Relaxed structures: P63/mmc V2AlC(0001) on R-3m Sb2Te2Se(0001)

9 cells of V2AlC(0001) on 4 of Sb2Te2Se(0001), with [2-1-10] along [1-210]; the film is strained by −2.8% and −2.8% in the plane and +1.5% along its normal. The learned potential PET-MAD placed the film on the substrate, for up to three pairs of terminations. DFT then relaxed up to 6 Å on each side of the interface, with the rest of the substrate held and the rest of the film rigid, and the same atoms of each slab alone.

The interface (18 Al, 18 C, 24 Sb, 12 Se, 24 Te and 36 V atoms), relaxed in r2SCAN+rVV10:
132
Lattice="8.3982 0 0 -4.1991 7.273 0 0 0 56" pbc="T T F"
Te -2.095 3.635 7.507
Te 2.104 3.635 7.507
Te -4.194 7.272 7.507
Te 0.005 7.272 7.507
Sb 2.103 1.214 9.231
Sb 6.302 1.214 9.231
Sb 0.004 4.85 9.231
Sb 4.203 4.85 9.231
Se 0.006 2.427 11.027
Se 4.205 2.427 11.027
Se -2.094 6.063 11.027
Se 2.105 6.063 11.027
Sb 0 0 12.821
Sb 4.199 0 12.821
Sb -2.1 3.636 12.821
Sb 2.099 3.636 12.821
Te 2.099 1.212 14.556
Te 6.299 1.212 14.556
Te 0 4.849 14.556
Te 4.199 4.849 14.556
Te 0 2.424 17.665
Te 4.199 2.424 17.665
Te -2.1 6.061 17.665
Te 2.099 6.061 17.665
Sb 0 0 19.399
Sb 4.199 0 19.399
Sb -2.099 3.636 19.399
Sb 2.099 3.636 19.399
Se 2.099 1.212 21.18
Se 6.299 1.212 21.18
Se 0 4.849 21.18
Se 4.199 4.849 21.18
Sb 0 2.424 22.962
Sb 4.199 2.424 22.962
Sb -2.1 6.061 22.962
Sb 2.099 6.061 22.962
Te 0 0 24.696
Te 4.199 0 24.696
Te -2.099 3.636 24.696
Te 2.099 3.636 24.696
Te 2.099 1.212 27.805
Te 6.299 1.212 27.805
Te 0 4.849 27.805
Te 4.199 4.849 27.805
Sb 0 2.424 29.539
Sb 4.199 2.424 29.539
Sb -2.1 6.061 29.539
Sb 2.099 6.061 29.539
Se 4.145 7.238 31.267
Se 4.268 0.045 31.388
Se 6.182 3.662 31.356
Se 2.168 3.537 31.541
Sb 4.194 4.872 32.951
Sb 6.286 1.14 33.068
Sb 2.134 1.187 33.125
Sb -0.084 4.809 33.334
Te 4.199 2.429 34.834
Te -0.036 2.459 35.119
Te 1.959 5.966 35.105
Te -2.133 5.899 35.172
V -0.132 4.62 37.278
V 1.281 2.188 37.4
V 4.077 2.2 37.404
V 6.872 2.181 37.367
V 2.684 4.62 37.377
V 5.449 4.611 37.392
V 4.078 7.035 37.373
V -1.523 7.074 37.428
V 1.278 7.053 37.404
C -0.133 1.39 38.5
C 2.67 1.401 38.537
C 5.471 1.395 38.517
C -1.525 3.815 38.457
C 1.258 3.823 38.469
C 4.063 3.815 38.526
C -2.93 6.237 38.514
C -0.132 6.228 38.484
C 2.668 6.235 38.508
V -0.142 3.022 39.65
V 1.259 0.589 39.678
V 4.066 0.581 39.677
V 6.866 0.586 39.67
V 2.653 3.019 39.673
V 5.471 3.014 39.667
V -1.529 5.423 39.658
V 1.25 5.425 39.655
V 4.057 5.43 39.674
Al 1.268 2.197 41.843
Al 4.067 2.197 41.843
Al 6.867 2.197 41.843
Al -0.132 4.621 41.843
Al 2.668 4.621 41.843
Al 5.467 4.621 41.843
Al -1.531 7.045 41.843
Al 1.268 7.045 41.843
Al 4.067 7.045 41.843
V 1.27 0.584 44.011
V 4.069 0.584 44.011
V 6.868 0.584 44.011
V -0.13 3.008 44.011
V 2.669 3.008 44.011
V 5.469 3.008 44.011
V -1.53 5.432 44.011
V 1.27 5.432 44.011
V 4.069 5.432 44.011
C -0.131 1.392 45.172
C 2.668 1.392 45.172
C 5.468 1.392 45.172
C -1.531 3.816 45.172
C 1.269 3.816 45.172
C 4.068 3.816 45.172
C -2.93 6.24 45.172
C -0.131 6.24 45.172
C 2.668 6.24 45.172
V 1.27 2.199 46.319
V 4.069 2.199 46.319
V 6.868 2.199 46.319
V -0.13 4.623 46.319
V 2.669 4.623 46.319
V 5.469 4.623 46.319
V -1.53 7.047 46.319
V 1.269 7.047 46.319
V 4.069 7.047 46.319
Al 1.27 0.584 48.529
Al 4.069 0.584 48.529
Al 6.868 0.584 48.529
Al -0.13 3.008 48.529
Al 2.669 3.008 48.529
Al 5.469 3.008 48.529
Al -1.53 5.432 48.529
Al 1.27 5.432 48.529
Al 4.069 5.432 48.529

The strained slab of P63/mmc V2AlC(0001) alone (18 Al, 18 C and 36 V atoms), relaxed in r2SCAN+rVV10:
72
Lattice="8.3982 0 0 -4.1991 7.273 0 0 0 25.6" pbc="T T F"
V 1.26 2.13 7.231
V 4.06 2.13 7.231
V 6.859 2.13 7.231
V -0.139 4.554 7.231
V 2.66 4.554 7.231
V 5.459 4.554 7.231
V -1.539 6.978 7.231
V 1.26 6.979 7.231
V 4.06 6.978 7.23
C -0.149 1.327 8.322
C 2.65 1.327 8.322
C 5.45 1.327 8.323
C -1.549 3.752 8.322
C 1.251 3.752 8.322
C 4.05 3.752 8.322
C -2.948 6.176 8.322
C -0.149 6.176 8.322
C 2.65 6.176 8.322
V 1.246 0.522 9.499
V 4.046 0.522 9.499
V 6.845 0.522 9.499
V -0.153 2.946 9.499
V 2.646 2.946 9.499
V 5.446 2.946 9.499
V -1.553 5.37 9.499
V 1.246 5.37 9.499
V 4.046 5.371 9.499
Al 1.252 2.133 11.682
Al 4.052 2.133 11.682
Al 6.851 2.133 11.682
Al -0.147 4.557 11.682
Al 2.652 4.557 11.682
Al 5.452 4.557 11.682
Al -1.547 6.982 11.682
Al 1.252 6.982 11.682
Al 4.052 6.982 11.682
V 1.254 0.52 13.849
V 4.053 0.52 13.849
V 6.853 0.52 13.849
V -0.146 2.944 13.849
V 2.654 2.944 13.849
V 5.453 2.944 13.849
V -1.546 5.369 13.849
V 1.254 5.369 13.849
V 4.053 5.369 13.849
C -0.147 1.328 15.011
C 2.653 1.328 15.011
C 5.452 1.328 15.011
C -1.546 3.752 15.011
C 1.253 3.752 15.011
C 4.053 3.752 15.011
C -2.946 6.177 15.011
C -0.147 6.177 15.011
C 2.653 6.177 15.011
V 1.254 2.135 16.157
V 4.053 2.135 16.157
V 6.853 2.135 16.157
V -0.146 4.559 16.157
V 2.654 4.559 16.157
V 5.453 4.559 16.157
V -1.545 6.983 16.157
V 1.254 6.983 16.157
V 4.053 6.983 16.157
Al 1.254 0.52 18.368
Al 4.053 0.52 18.368
Al 6.853 0.52 18.368
Al -0.146 2.944 18.368
Al 2.654 2.944 18.368
Al 5.453 2.944 18.368
Al -1.545 5.369 18.368
Al 1.254 5.369 18.368
Al 4.053 5.369 18.368
